Relaxed point defects in LaNi2Ge3 (I4/mmm)

Each is one defect in a periodic cell, named by the atoms that it adds and removes. Nearby atoms may have rearranged, and its site needn't be the most stable one. Unless it was free, the lattice is the bulk crystal's, which may come from another functional.

As in place of one La atom (AsGe30La9Ni20), relaxed in r2SCAN:
60
Lattice="8.3184 -4.1592 0 -4.1592 -8.3184 0 2.0796 6.2388 -12.1772" pbc="T T T"
Ge 2.079 -4.162 -10.968
Ge 4.134 -2.057 -10.965
Ge 8.328 -2.089 -10.955
Ge 2.093 0.028 -10.966
Ge 6.209 -0.029 -10.954
Ge 4.198 2.062 -10.96
Ge 6.245 -4.291 -10.888
Ge -0.12 -2.087 -10.894
Ge 8.451 2.092 -10.876
Ge 2.078 4.297 -10.878
Ni 0.028 -4.196 -9.825
Ni 4.132 -4.113 -9.826
Ni 0.034 0.019 -9.825
Ni 4.147 0.003 -9.804
Ni 8.278 -0.027 -9.835
La 2.119 -6.247 -8.482
La 2.041 -2.072 -8.487
La 6.228 -2.121 -8.484
La 2.091 2.12 -8.486
As 6.245 -6.239 -7.696
Ge 0.041 -4.189 -7.352
Ge 4.122 -4.129 -7.355
Ge 0.034 0.037 -7.359
Ge 4.158 -0.001 -7.363
Ge 8.286 -0.044 -7.356
Ni 4.335 -6.252 -6.167
Ni 6.234 -4.326 -6.164
Ni -2.07 -3.99 -6.161
Ni -0.168 -2.069 -6.159
Ni 0.036 -6.248 -6.109
Ni 2.082 -4.152 -6.101
Ni 4.114 -2.074 -6.106
Ni 8.316 -2.085 -6.102
Ni 2.088 0.039 -6.109
Ni 6.23 -0.043 -6.11
Ge 2.134 -6.251 -4.918
Ge -2.072 -6.19 -4.912
Ge 2.02 -2.065 -4.909
Ge 6.229 -2.134 -4.912
Ge 6.241 -6.236 -4.668
La 4.143 -8.336 -3.724
La 0.018 -4.179 -3.727
La 4.14 -4.14 -3.727
La 0.017 0.019 -3.7
La 4.161 -0.002 -3.747
Ni -2.087 -6.234 -2.402
Ni 2.091 -6.242 -2.413
Ni 2.063 -2.072 -2.398
Ni 6.243 -2.099 -2.398
Ni 6.248 -6.233 -2.306
Ge 2.076 -8.326 -1.257
Ge 0.002 -6.259 -1.257
Ge 4.153 -2.064 -1.256
Ge 4.159 -10.387 -1.209
Ge -2.058 -8.312 -1.22
Ge 4.153 -6.225 -1.24
Ge -2.083 -4.169 -1.24
Ge 2.063 -4.158 -1.248
Ge 6.226 -4.15 -1.199
Ge 0.01 -2.088 -1.199

As in place of one Ni atom (AsGe30La10Ni19), relaxed in r2SCAN:
60
Lattice="8.3184 -4.1592 0 -4.1592 -8.3184 0 2.0796 6.2388 -12.1772" pbc="T T T"
Ge 6.233 -4.118 -10.956
Ge 0.013 -2.079 -10.958
Ge 2.087 4.168 -10.955
Ge 2.084 -4.165 -10.95
Ge 4.176 -2.076 -10.945
Ge 8.314 -2.081 -10.937
Ge 2.075 0.034 -10.943
Ge 6.233 -0.01 -10.935
Ge 4.164 2.081 -10.945
Ge 8.295 2.084 -10.947
Ni 0.007 -4.156 -9.815
Ni 4.165 -4.155 -9.811
Ni -0.015 -0.003 -9.814
Ni 4.154 0.002 -9.806
Ni 8.32 0 -9.818
La 2.068 -6.253 -8.454
La 6.242 -6.236 -8.548
La 2.067 -2.058 -8.486
La 2.1 2.133 -8.468
La 6.235 -2.075 -8.432
Ge 4.001 -4.128 -7.412
Ge 0.143 0.05 -7.413
Ge 0.014 -4.116 -7.338
Ge 4.137 0.027 -7.332
Ge 8.33 0.041 -7.342
Ni 0.034 -6.182 -6.09
Ni 4.291 -6.195 -6.078
As 6.234 -4.408 -6.081
Ni -2.068 -4.173 -6.096
Ni 2.066 -4.152 -6.071
Ni -0.117 -2.038 -6.078
Ni 4.041 -2.018 -6.102
Ni 8.407 -2.002 -6.098
Ni 2.074 0.015 -6.068
Ni 6.235 -0.02 -6.126
Ge 2.133 -6.263 -4.874
Ge -2.054 -6.219 -4.829
Ge 2.019 -2.071 -4.84
Ge 6.218 -1.998 -4.849
Ge 6.251 -6.485 -4.64
La 4.125 -8.36 -3.687
La 0.064 -4.206 -3.688
La 4.157 -4.157 -3.709
La -0.008 0.011 -3.702
La 4.144 -0.001 -3.737
Ni -2.073 -6.241 -2.364
Ni 2.088 -6.246 -2.375
Ni 2.076 -2.081 -2.368
Ni 6.234 -2.095 -2.397
Ni 6.236 -6.241 -2.309
Ge 4.155 -10.419 -1.233
Ge -2.082 -8.318 -1.241
Ge 2.042 -8.33 -1.233
Ge 0.009 -6.274 -1.227
Ge 4.151 -6.244 -1.221
Ge -2.065 -4.171 -1.224
Ge 2.111 -4.167 -1.227
Ge 6.232 -4.156 -1.226
Ge 0.007 -2.093 -1.231
Ge 4.159 -2.08 -1.24

As in place of one Ge atom (AsGe29La10Ni20), relaxed in r2SCAN:
60
Lattice="8.3184 -4.1592 0 -4.1592 -8.3184 0 2.0796 6.2388 -12.1772" pbc="T T T"
Ge 2.083 -4.158 -10.945
Ge 6.243 -4.157 -10.946
Ge 0.008 -2.076 -10.943
Ge 4.163 -2.076 -10.942
Ge 8.326 -2.077 -10.939
Ge 2.084 0.005 -10.943
Ge 6.242 -0.001 -10.938
Ge 4.171 2.082 -10.943
Ge 8.326 2.083 -10.939
Ge 2.084 4.161 -10.94
Ni 0.005 -4.157 -9.803
Ni 4.162 -4.153 -9.804
Ni 0.004 0.004 -9.804
Ni 4.162 0.004 -9.8
Ni 8.321 0.003 -9.801
La 2.09 -6.236 -8.453
La 6.244 -6.238 -8.463
La 2.078 -2.077 -8.454
La 6.243 -2.083 -8.454
La 2.085 2.087 -8.454
Ge 0.01 -4.155 -7.335
Ge 4.164 -4.157 -7.338
Ge 0.005 0.004 -7.337
Ge 4.166 0.002 -7.322
Ge 8.325 -0.001 -7.335
Ni -0.002 -6.228 -6.085
Ni 4.172 -6.239 -6.084
Ni 2.09 -4.157 -6.086
Ni 6.242 -4.168 -6.083
Ni -2.069 -4.146 -6.083
Ni -0.01 -2.072 -6.084
Ni 4.161 -2.085 -6.086
Ni 8.319 -2.08 -6.086
Ni 2.078 -0.001 -6.084
Ni 6.254 0.004 -6.084
Ge -2.077 -6.238 -4.848
Ge 2.08 -6.236 -4.848
As 6.241 -6.236 -4.809
Ge 2.082 -2.077 -4.847
Ge 6.24 -2.076 -4.848
La 4.17 -8.308 -3.72
La 4.17 -4.165 -3.719
La -0.003 -4.149 -3.719
La -0.004 -0.005 -3.718
La 4.164 0.003 -3.717
Ni -2.073 -6.233 -2.378
Ni 2.09 -6.238 -2.378
Ni 6.244 -6.239 -2.361
Ni 2.08 -2.077 -2.378
Ni 6.242 -2.083 -2.378
Ge 4.163 -10.393 -1.238
Ge -2.076 -8.313 -1.238
Ge 2.079 -8.319 -1.237
Ge 0.009 -6.237 -1.236
Ge 4.162 -6.236 -1.227
Ge -2.079 -4.159 -1.23
Ge 2.078 -4.158 -1.238
Ge 6.236 -4.156 -1.23
Ge 0.007 -2.079 -1.228
Ge 4.16 -2.077 -1.237

P in place of one La atom (Ge30La9Ni20P), relaxed in r2SCAN:
60
Lattice="8.3184 -4.1592 0 -4.1592 -8.3184 0 2.0796 6.2388 -12.1772" pbc="T T T"
Ge 2.082 -4.162 -10.972
Ge 4.134 -2.056 -10.97
Ge 8.328 -2.087 -10.959
Ge 2.098 0.028 -10.971
Ge 6.21 -0.031 -10.958
Ge 4.203 2.059 -10.965
Ge 6.248 -4.301 -10.879
Ge -0.124 -2.087 -10.886
Ge 8.462 2.092 -10.867
Ge 2.079 4.306 -10.869
Ni 0.033 -4.2 -9.827
Ni 4.131 -4.109 -9.828
Ni 0.04 0.022 -9.828
Ni 4.15 0.003 -9.805
Ni 8.276 -0.03 -9.834
La 2.12 -6.251 -8.487
La 2.043 -2.069 -8.492
La 6.226 -2.12 -8.49
La 2.095 2.119 -8.493
P 6.243 -6.241 -7.478
Ge 0.042 -4.187 -7.366
Ge 4.122 -4.131 -7.366
Ge 0.032 0.038 -7.372
Ge 4.159 0 -7.359
Ge 8.29 -0.045 -7.366
Ni 4.357 -6.252 -6.186
Ni 6.235 -4.35 -6.184
Ni -2.068 -3.97 -6.18
Ni -0.187 -2.068 -6.179
Ni 0.043 -6.24 -6.114
Ni 2.081 -4.15 -6.106
Ni 4.105 -2.079 -6.109
Ni 8.315 -2.086 -6.107
Ni 6.236 -0.053 -6.114
Ni 2.08 0.048 -6.113
Ge 2.133 -6.253 -4.926
Ge -2.071 -6.189 -4.919
Ge 2.018 -2.062 -4.915
Ge 6.225 -2.136 -4.918
Ge 6.241 -6.236 -4.656
La 4.159 -0.001 -3.752
La 4.14 -8.339 -3.729
La 0.018 -4.179 -3.731
La 4.136 -4.138 -3.732
La 0.017 0.021 -3.701
Ni -2.089 -6.236 -2.406
Ni 2.087 -6.242 -2.42
Ni 2.061 -2.071 -2.402
Ni 6.242 -2.099 -2.402
Ni 6.246 -6.231 -2.299
Ge 2.075 -8.326 -1.261
Ge -0.001 -6.26 -1.261
Ge 2.061 -4.157 -1.252
Ge 4.152 -2.064 -1.26
Ge 4.157 -10.389 -1.205
Ge -2.061 -8.313 -1.216
Ge 4.147 -6.223 -1.244
Ge -2.085 -4.172 -1.244
Ge 6.225 -4.145 -1.194
Ge 0.011 -2.085 -1.193

P in place of one Ni atom (Ge30La10Ni19P), relaxed in r2SCAN:
60
Lattice="8.3184 -4.1592 0 -4.1592 -8.3184 0 2.0796 6.2388 -12.1772" pbc="T T T"
Ge 6.234 -4.086 -10.96
Ge 0.029 -2.074 -10.962
Ge 2.096 4.164 -10.952
Ge 2.091 -4.149 -10.949
Ge 4.177 -2.07 -10.939
Ge 8.312 -2.08 -10.93
Ge 2.072 0.038 -10.939
Ge 6.233 0.009 -10.926
Ge 4.17 2.089 -10.942
Ge 8.28 2.093 -10.944
Ni 0.016 -4.15 -9.81
Ni 4.17 -4.148 -9.798
Ni -0.016 -0.001 -9.801
Ni 4.153 0.011 -9.802
Ni 8.324 0.005 -9.814
La 6.244 -6.215 -8.578
La 2.061 -2.046 -8.468
La 2.093 2.142 -8.461
La 2.083 -6.225 -8.439
La 6.241 -2.063 -8.417
Ge 4.062 -4.095 -7.379
Ge 0.089 0.07 -7.376
Ge 0.012 -4.094 -7.329
Ge 4.134 0.053 -7.336
Ge 8.333 0.074 -7.327
Ni 0.058 -6.154 -6.089
Ni 4.421 -6.133 -6.081
P 6.246 -4.61 -6.062
Ni -2.065 -4.169 -6.081
Ni 2.087 -4.15 -6.078
Ni -0.232 -1.993 -6.078
Ni 4.02 -1.985 -6.103
Ni 8.43 -1.973 -6.098
Ni 6.213 -0.055 -6.131
Ni 2.068 0.024 -6.073
Ge 2.17 -6.27 -4.9
Ge 1.991 -2.066 -4.858
Ge 6.22 -2.07 -4.913
Ge -2.036 -6.218 -4.827
Ge 6.254 -6.508 -4.568
La 4.111 -8.38 -3.691
La 0.086 -4.218 -3.682
La 4.18 -4.156 -3.738
La -0.028 0.013 -3.726
La 4.16 -0.012 -3.747
Ni -2.065 -6.24 -2.367
Ni 2.099 -6.247 -2.385
Ni 2.077 -2.08 -2.379
Ni 6.237 -2.096 -2.415
Ni 6.24 -6.241 -2.271
Ge 4.159 -10.431 -1.236
Ge -2.082 -8.318 -1.25
Ge 2.043 -8.331 -1.233
Ge 0.019 -6.286 -1.227
Ge 4.149 -6.249 -1.216
Ge -2.061 -4.179 -1.218
Ge 2.132 -4.166 -1.23
Ge 6.236 -4.148 -1.222
Ge 0.018 -2.094 -1.227
Ge 4.162 -2.089 -1.247

P in place of one Ge atom (Ge29La10Ni20P), relaxed in r2SCAN:
60
Lattice="8.3184 -4.1592 0 -4.1592 -8.3184 0 2.0796 6.2388 -12.1772" pbc="T T T"
Ge 6.238 -4.147 -10.953
Ge 0.016 -2.077 -10.951
Ge 2.078 -4.16 -10.947
Ge 4.162 -2.081 -10.943
Ge 8.324 -2.078 -10.942
Ge 2.078 0.003 -10.943
Ge 6.242 -0.003 -10.939
Ge 4.167 2.082 -10.943
Ge 8.31 2.078 -10.947
Ge 2.078 4.148 -10.948
Ni -0.001 -4.156 -9.801
Ni 4.157 -4.16 -9.801
Ni -0.003 0.003 -9.8
Ni 4.159 0.002 -9.801
Ni 8.319 0 -9.794
La 6.24 -6.238 -8.499
La 2.088 -6.239 -8.444
La 2.072 -2.079 -8.446
La 6.239 -2.088 -8.446
La 2.081 2.088 -8.445
Ge 4.161 -4.17 -7.324
Ge 0.001 -4.148 -7.323
Ge -0.009 -0.002 -7.323
Ge 4.161 -0.001 -7.318
Ge 8.33 0 -7.319
Ni 0.013 -6.226 -6.088
Ni 2.082 -4.158 -6.092
Ni 4.14 -2.094 -6.088
Ni 8.314 -2.082 -6.09
Ni 2.071 0.015 -6.087
Ni 6.253 -0.015 -6.086
Ni 4.295 -6.247 -6.039
Ni 6.231 -4.293 -6.037
Ni -2.067 -4.023 -6.037
Ni -0.138 -2.069 -6.038
Ge -2.078 -6.218 -4.866
Ge 2.099 -6.242 -4.866
Ge 2.057 -2.076 -4.865
Ge 6.233 -2.1 -4.866
P 6.238 -6.238 -4.793
La 4.174 -8.304 -3.727
La 4.172 -4.176 -3.727
La -0.014 -4.144 -3.727
La -0.017 -0.014 -3.726
La 4.159 0 -3.73
Ni -2.074 -6.228 -2.383
Ni 2.094 -6.243 -2.385
Ni 6.239 -6.241 -2.45
Ni 2.069 -2.08 -2.383
Ni 6.236 -2.092 -2.383
Ge 4.159 -10.396 -1.246
Ge -2.079 -8.313 -1.247
Ge 2.07 -8.324 -1.242
Ge 0.01 -6.242 -1.242
Ge 4.174 -6.24 -1.235
Ge 2.074 -4.162 -1.242
Ge 6.231 -4.175 -1.241
Ge -2.083 -4.145 -1.239
Ge -0.014 -2.082 -1.239
Ge 4.153 -2.076 -1.244

Sb in place of one La atom (Ge30La9Ni20Sb), relaxed in r2SCAN:
60
Lattice="8.3184 -4.1592 0 -4.1592 -8.3184 0 2.0796 6.2388 -12.1772" pbc="T T T"
Ge 2.081 -4.162 -10.962
Ge 4.135 -2.063 -10.958
Ge 8.33 -2.093 -10.952
Ge 2.089 0.026 -10.959
Ge 6.213 -0.032 -10.95
Ge 4.199 2.062 -10.955
Ge 6.244 -4.266 -10.915
Ge -0.093 -2.088 -10.919
Ge 8.427 2.088 -10.903
Ge 2.08 4.267 -10.905
Ni 0.022 -4.189 -9.826
Ni 4.142 -4.127 -9.825
Ni 0.022 0.006 -9.823
Ni 4.148 0.001 -9.803
Ni 8.288 -0.024 -9.837
La 2.117 -6.246 -8.479
La 2.043 -2.076 -8.481
La 6.232 -2.119 -8.48
La 2.09 2.116 -8.482
Sb 6.251 -6.234 -7.948
Ge 4.159 -0.001 -7.366
Ge 0.047 -4.2 -7.331
Ge 4.116 -4.119 -7.334
Ge 0.046 0.045 -7.335
Ge 8.278 -0.048 -7.338
Ni 0.021 -6.259 -6.1
Ni 4.287 -6.25 -6.139
Ni 6.234 -4.278 -6.133
Ni 2.083 -4.154 -6.088
Ni -2.075 -4.034 -6.134
Ni -0.123 -2.07 -6.13
Ni 4.133 -2.064 -6.097
Ni 8.318 -2.081 -6.089
Ni 2.099 0.021 -6.099
Ni 6.221 -0.024 -6.102
Ge -2.075 -6.203 -4.895
Ge 2.117 -6.247 -4.897
Ge 2.036 -2.07 -4.892
Ge 6.232 -2.115 -4.893
Ge 6.239 -6.236 -4.701
La 4.145 -8.329 -3.717
La 0.013 -4.175 -3.721
La 4.141 -4.142 -3.719
La 0.014 0.016 -3.702
La 4.161 0 -3.738
Ni -2.085 -6.231 -2.397
Ni 2.089 -6.24 -2.403
Ni 2.065 -2.074 -2.393
Ni 6.239 -2.094 -2.393
Ni 6.243 -6.234 -2.324
Ge 0.001 -6.253 -1.25
Ge 4.152 -2.064 -1.25
Ge 4.157 -10.384 -1.224
Ge -2.059 -8.311 -1.233
Ge 2.073 -8.324 -1.25
Ge 4.155 -6.227 -1.236
Ge -2.084 -4.164 -1.238
Ge 2.064 -4.157 -1.243
Ge 6.223 -4.154 -1.216
Ge 0.004 -2.089 -1.215

Sb in place of one Ni atom (Ge30La10Ni19Sb), relaxed in r2SCAN:
60
Lattice="8.3184 -4.1592 0 -4.1592 -8.3184 0 2.0796 6.2388 -12.1772" pbc="T T T"
Ge 6.24 -4.157 -10.961
Ge 0.004 -2.085 -10.955
Ge 4.159 -2.07 -10.957
Ge 8.347 -2.076 -10.952
Ge 6.232 0.007 -10.953
Ge 2.085 4.152 -10.954
Ge 2.073 -4.185 -10.948
Ge 2.085 0.028 -10.95
Ge 4.163 2.08 -10.945
Ge 8.298 2.073 -10.948
Ni 4.162 -4.158 -9.853
Ni -0.002 0.001 -9.85
Ni 0.003 -4.159 -9.808
Ni 4.154 0.003 -9.807
Ni 8.317 -0.003 -9.818
La 2.05 -6.287 -8.459
La 6.241 -6.27 -8.541
La 2.08 -2.08 -8.5
La 6.237 -2.05 -8.539
La 2.11 2.127 -8.46
Ge 3.959 -4.18 -7.489
Ge 0.202 0.02 -7.487
Ge 0.02 -4.139 -7.323
Ge 4.14 -0.021 -7.324
Ge 8.319 -0.002 -7.336
Ni 0 -6.238 -6.089
Ni 4.182 -6.241 -6.088
Ni -2.076 -4.159 -6.107
Ni 2.082 -4.161 -6.071
Sb 6.239 -4.162 -6.088
Ni -0.002 -2.059 -6.091
Ni 4.153 -2.098 -6.091
Ni 8.299 -2.077 -6.085
Ni 2.08 0.004 -6.069
Ni 6.236 -0.001 -6.108
Ge 2.1 -6.258 -4.856
Ge -2.1 -6.217 -4.854
Ge 2.077 -2.08 -4.841
Ge 6.259 -6.443 -4.686
Ge 6.217 -1.878 -4.689
La 4.157 -8.319 -3.676
La 0.048 -4.191 -3.716
La 4.113 0.031 -3.717
La 4.129 -4.159 -3.639
La 0.03 0.003 -3.639
Ni -2.076 -6.236 -2.365
Ni 2.082 -6.242 -2.369
Ni 2.079 -2.081 -2.364
Ni 6.242 -6.238 -2.326
Ni 6.234 -2.082 -2.325
Ge 4.164 -10.396 -1.225
Ge -2.068 -8.317 -1.225
Ge 2.044 -8.313 -1.23
Ge 0.004 -6.241 -1.229
Ge 4.154 -6.238 -1.222
Ge -2.055 -4.162 -1.23
Ge 2.067 -4.163 -1.222
Ge 6.235 -4.162 -1.217
Ge 0.008 -2.105 -1.227
Ge 4.15 -2.055 -1.224

Sb in place of one Ge atom (Ge29La10Ni20Sb), relaxed in r2SCAN:
60
Lattice="8.3184 -4.1592 0 -4.1592 -8.3184 0 2.0796 6.2388 -12.1772" pbc="T T T"
Ge 2.083 -4.159 -10.94
Ge 6.244 -4.171 -10.936
Ge -0.004 -2.078 -10.933
Ge 4.163 -2.074 -10.94
Ge 8.325 -2.078 -10.942
Ge 2.085 0.005 -10.941
Ge 6.238 -0.002 -10.944
Ge 4.17 2.08 -10.942
Ge 8.339 2.085 -10.936
Ge 2.082 4.171 -10.937
Ni 0.003 -4.16 -9.805
Ni 4.162 -4.15 -9.806
Ni 0.007 0.005 -9.805
Ni 4.162 0.004 -9.804
Ni 8.316 0.004 -9.808
La 2.084 -6.234 -8.476
La 2.084 -2.081 -8.475
La 6.246 -2.077 -8.476
La 2.081 2.082 -8.475
La 6.244 -6.238 -8.441
Ge 0.004 -4.169 -7.332
Ge 4.168 -4.144 -7.336
Ge 0.018 0 -7.334
Ge 4.165 0.002 -7.342
Ge 8.31 0.004 -7.338
Ni -0.018 -6.255 -6.082
Ni 3.991 -6.223 -6.149
Ni -2.093 -4.329 -6.148
Ni 2.089 -4.157 -6.078
Ni 6.258 -3.983 -6.148
Ni 0.179 -2.089 -6.15
Ni 4.179 -2.059 -6.083
Ni 8.321 -2.078 -6.079
Ni 2.105 -0.017 -6.082
Ni 6.227 0.018 -6.083
Sb 6.243 -6.236 -4.911
Ge -2.075 -6.269 -4.823
Ge 2.05 -6.238 -4.825
Ge 2.115 -2.076 -4.82
Ge 6.239 -2.045 -4.821
La 4.142 -8.335 -3.698
La 0.024 -4.177 -3.698
La 4.144 -4.137 -3.697
La 0.025 0.022 -3.697
La 4.164 0.003 -3.691
Ni -2.075 -6.243 -2.365
Ni 2.081 -6.24 -2.367
Ni 2.088 -2.077 -2.365
Ni 6.242 -2.078 -2.365
Ni 6.244 -6.239 -2.312
Ge 4.163 -10.393 -1.222
Ge -2.074 -8.318 -1.221
Ge 2.08 -8.317 -1.224
Ge 0.003 -6.237 -1.223
Ge 4.153 -6.232 -1.227
Ge -2.078 -4.169 -1.228
Ge 2.079 -4.157 -1.226
Ge 6.242 -4.147 -1.225
Ge 0.016 -2.077 -1.224
Ge 4.164 -2.073 -1.222

Ga in place of one La atom (GaGe30La9Ni20), relaxed in r2SCAN:
60
Lattice="8.3184 -4.1592 0 -4.1592 -8.3184 0 2.0796 6.2388 -12.1772" pbc="T T T"
Ge 2.081 -4.157 -10.972
Ge 4.131 -2.061 -10.967
Ge 8.329 -2.088 -10.963
Ge 2.091 0.03 -10.969
Ge 6.215 -0.025 -10.96
Ge 4.199 2.063 -10.964
Ge 6.244 -4.281 -10.904
Ge -0.11 -2.087 -10.907
Ge 8.445 2.089 -10.895
Ge 2.08 4.287 -10.896
Ni 0.021 -4.187 -9.832
Ni 4.144 -4.127 -9.833
Ni 0.023 0.009 -9.834
Ni 4.15 0.002 -9.806
Ni 8.291 -0.018 -9.84
La 2.109 -6.24 -8.49
La 2.054 -2.077 -8.494
La 6.236 -2.106 -8.494
La 2.086 2.108 -8.494
Ga 6.237 -6.241 -7.482
Ge 0.021 -4.168 -7.371
Ge 4.145 -4.149 -7.373
Ge 0.012 0.018 -7.38
Ge 4.159 0 -7.357
Ge 8.309 -0.024 -7.372
Ni 4.226 -6.255 -6.136
Ni 0.007 -6.228 -6.116
Ni 2.084 -4.154 -6.112
Ni 6.236 -4.222 -6.134
Ni -2.067 -4.096 -6.13
Ni -0.069 -2.065 -6.136
Ni 4.142 -2.091 -6.113
Ni 8.316 -2.088 -6.111
Ni 2.067 0.011 -6.117
Ni 6.249 -0.014 -6.118
Ge -2.08 -6.227 -4.892
Ge 2.094 -6.243 -4.898
Ge 2.057 -2.073 -4.892
Ge 6.236 -2.095 -4.892
Ge 6.238 -6.236 -4.703
La 4.149 -8.329 -3.727
La 0.009 -4.172 -3.731
La 4.146 -4.146 -3.731
La 0.01 0.01 -3.706
La 4.16 -0.002 -3.749
Ni -2.085 -6.238 -2.401
Ni 2.087 -6.239 -2.411
Ni 2.067 -2.075 -2.399
Ni 6.244 -2.09 -2.398
Ni 6.246 -6.232 -2.334
Ge 2.075 -8.322 -1.258
Ge 0.001 -6.258 -1.259
Ge 2.064 -4.157 -1.251
Ge 4.155 -2.07 -1.259
Ge 4.16 -10.392 -1.219
Ge -2.065 -8.316 -1.226
Ge 4.157 -6.225 -1.243
Ge -2.084 -4.163 -1.246
Ge 6.226 -4.153 -1.209
Ge 0.004 -2.092 -1.207

Ga in place of one Ni atom (GaGe30La10Ni19), relaxed in r2SCAN:
60
Lattice="8.3184 -4.1592 0 -4.1592 -8.3184 0 2.0796 6.2388 -12.1772" pbc="T T T"
Ge 6.238 -4.157 -10.954
Ge 2.076 -4.17 -10.946
Ge 0.003 -2.082 -10.948
Ge 4.165 -2.072 -10.947
Ge 8.323 -2.08 -10.947
Ge 2.08 0.01 -10.948
Ge 6.235 -0.007 -10.945
Ge 4.163 2.081 -10.944
Ge 8.319 2.08 -10.943
Ge 2.084 4.165 -10.945
Ni 0.004 -4.159 -9.806
Ni 4.159 -4.153 -9.827
Ni -0.002 -0.001 -9.826
Ni 4.153 0.006 -9.804
Ni 8.318 0 -9.809
La 2.077 -6.254 -8.464
La 6.24 -6.242 -8.486
La 2.08 -2.08 -8.469
La 6.238 -2.075 -8.484
La 2.082 2.096 -8.465
Ge 4.08 -4.16 -7.401
Ge 0.081 0 -7.402
Ge 0.008 -4.161 -7.336
Ge 4.153 0.003 -7.334
Ge 8.32 -0.001 -7.335
Ni 4.125 -6.254 -6.09
Ni -0.001 -6.237 -6.089
Ni -2.076 -4.162 -6.101
Ni 2.077 -4.16 -6.076
Ga 6.241 -4.162 -6.089
Ni 0.008 -2.115 -6.088
Ni 8.353 -2.066 -6.089
Ni 4.142 -2.044 -6.088
Ni 2.085 0.003 -6.076
Ni 6.239 0.004 -6.1
Ge 6.239 -6.319 -4.773
Ge -2.078 -6.231 -4.842
Ge 2.077 -6.246 -4.843
Ge 2.077 -2.08 -4.844
Ge 6.237 -2 -4.777
La 4.158 -8.32 -3.705
La 0.018 -4.163 -3.712
La 4.154 -4.16 -3.693
La 0.004 0.001 -3.694
La 4.143 0.002 -3.713
Ni -2.075 -6.236 -2.37
Ni 2.08 -6.245 -2.372
Ni 6.238 -6.24 -2.351
Ni 2.08 -2.082 -2.37
Ni 6.239 -2.083 -2.351
Ge 4.163 -10.402 -1.233
Ge -2.087 -8.318 -1.233
Ge 2.062 -8.318 -1.231
Ge 0.003 -6.24 -1.233
Ge 4.156 -6.235 -1.228
Ge -2.069 -4.16 -1.232
Ge 2.081 -4.163 -1.231
Ge 6.235 -4.162 -1.225
Ge 0.002 -2.084 -1.229
Ge 4.157 -2.075 -1.229

Ga in place of one Ge atom (GaGe29La10Ni20), relaxed in r2SCAN:
60
Lattice="8.3184 -4.1592 0 -4.1592 -8.3184 0 2.0796 6.2388 -12.1772" pbc="T T T"
Ga 6.243 -4.155 -10.97
Ge 2.071 -4.142 -10.944
Ge -0.02 -2.062 -10.934
Ge 4.191 -2.096 -10.932
Ge 8.303 -2.099 -10.932
Ge 2.097 -0.011 -10.944
Ge 6.253 0.002 -10.942
Ge 4.168 2.081 -10.944
Ge 8.349 2.099 -10.932
Ge 2.076 4.168 -10.942
Ni -0.003 -4.159 -9.802
Ni 4.132 -4.158 -9.775
Ni 0.035 0 -9.774
Ni 4.171 0.002 -9.802
Ni 8.323 -0.001 -9.801
La 2.084 -6.238 -8.467
La 6.243 -6.229 -8.457
La 2.082 -2.077 -8.461
La 6.242 -2.083 -8.456
La 2.084 2.084 -8.468
Ge 0.003 -4.16 -7.332
Ge 4.16 -4.157 -7.317
Ge 0.01 0.002 -7.317
Ge 4.168 0.002 -7.332
Ge 8.325 0 -7.334
Ni 0.007 -6.238 -6.089
Ni 4.161 -6.242 -6.087
Ni -2.074 -4.152 -6.088
Ni 2.077 -4.155 -6.086
Ni 6.244 -4.157 -6.085
Ni 0 -2.087 -6.086
Ni 4.157 -2.074 -6.087
Ni 8.323 -2.075 -6.086
Ni 2.095 0.004 -6.088
Ni 6.247 0.006 -6.09
Ge -2.072 -6.236 -4.855
Ge 6.239 -2.075 -4.855
Ge 2.082 -6.235 -4.847
Ge 6.24 -6.235 -4.846
Ge 2.081 -2.076 -4.847
La 4.164 -8.317 -3.713
La 0.004 -4.157 -3.708
La 4.162 -4.156 -3.712
La 0.003 0.004 -3.716
La 4.164 0.003 -3.71
Ni -2.068 -6.237 -2.386
Ni 2.09 -6.238 -2.376
Ni 6.245 -6.237 -2.373
Ni 2.082 -2.077 -2.376
Ni 6.24 -2.077 -2.389
Ge 4.163 -10.395 -1.243
Ge -2.086 -8.313 -1.231
Ge 2.084 -8.319 -1.23
Ge 0.008 -6.24 -1.235
Ge 4.166 -6.236 -1.232
Ge -2.081 -4.162 -1.229
Ge 2.078 -4.157 -1.233
Ge 6.235 -4.151 -1.23
Ge 0.004 -2.075 -1.232
Ge 4.162 -2.074 -1.236
